Relaxed crystal structures

NdSb (P4/mmm), relaxed in r2SCAN+rVV10:
{"group": "P4/mmm", "cell": {"a": 4.114, "c": 3.384}, "sites": [["Nd", "1a", 0, 0, 0], ["Sb", "1d", 0.5, 0.5, 0.5]]}

NbRu (P4/mmm), relaxed in r2SCAN+rVV10:
{"group": "P4/mmm", "cell": {"a": 3.045, "c": 3.382}, "sites": [["Nb", "1a", 0, 0, 0], ["Ru", "1d", 0.5, 0.5, 0.5]]}

PtZn (P4/mmm), relaxed in r2SCAN+rVV10:
{"group": "P4/mmm", "cell": {"a": 2.846, "c": 3.46}, "sites": [["Pt", "1a", 0, 0, 0], ["Zn", "1d", 0.5, 0.5, 0.5]]}

CaPb (P4/mmm), relaxed in r2SCAN+rVV10:
{"group": "P4/mmm", "cell": {"a": 3.555, "c": 4.572}, "sites": [["Ca", "1a", 0, 0, 0], ["Pb", "1d", 0.5, 0.5, 0.5]]}

TiRh (P4/mmm), relaxed in r2SCAN+rVV10:
{"group": "P4/mmm", "cell": {"a": 2.936, "c": 3.389}, "sites": [["Ti", "1a", 0, 0, 0], ["Rh", "1d", 0.5, 0.5, 0.5]]}

YbSn (P4/mmm), relaxed in r2SCAN+rVV10:
{"group": "P4/mmm", "cell": {"a": 3.436, "c": 4.384}, "sites": [["Yb", "1a", 0, 0, 0], ["Sn", "1d", 0.5, 0.5, 0.5]]}

NbRh (P4/mmm), relaxed in r2SCAN+rVV10:
{"group": "P4/mmm", "cell": {"a": 2.842, "c": 3.843}, "sites": [["Nb", "1a", 0, 0, 0], ["Rh", "1d", 0.5, 0.5, 0.5]]}

SmTl (P4/mmm), relaxed in r2SCAN+rVV10:
{"group": "P4/mmm", "cell": {"a": 3.57, "c": 4.351}, "sites": [["Sm", "1a", 0, 0, 0], ["Tl", "1d", 0.5, 0.5, 0.5]]}

PtCd (P4/mmm), relaxed in r2SCAN+rVV10:
{"group": "P4/mmm", "cell": {"a": 2.963, "c": 3.828}, "sites": [["Pt", "1a", 0, 0, 0], ["Cd", "1d", 0.5, 0.5, 0.5]]}
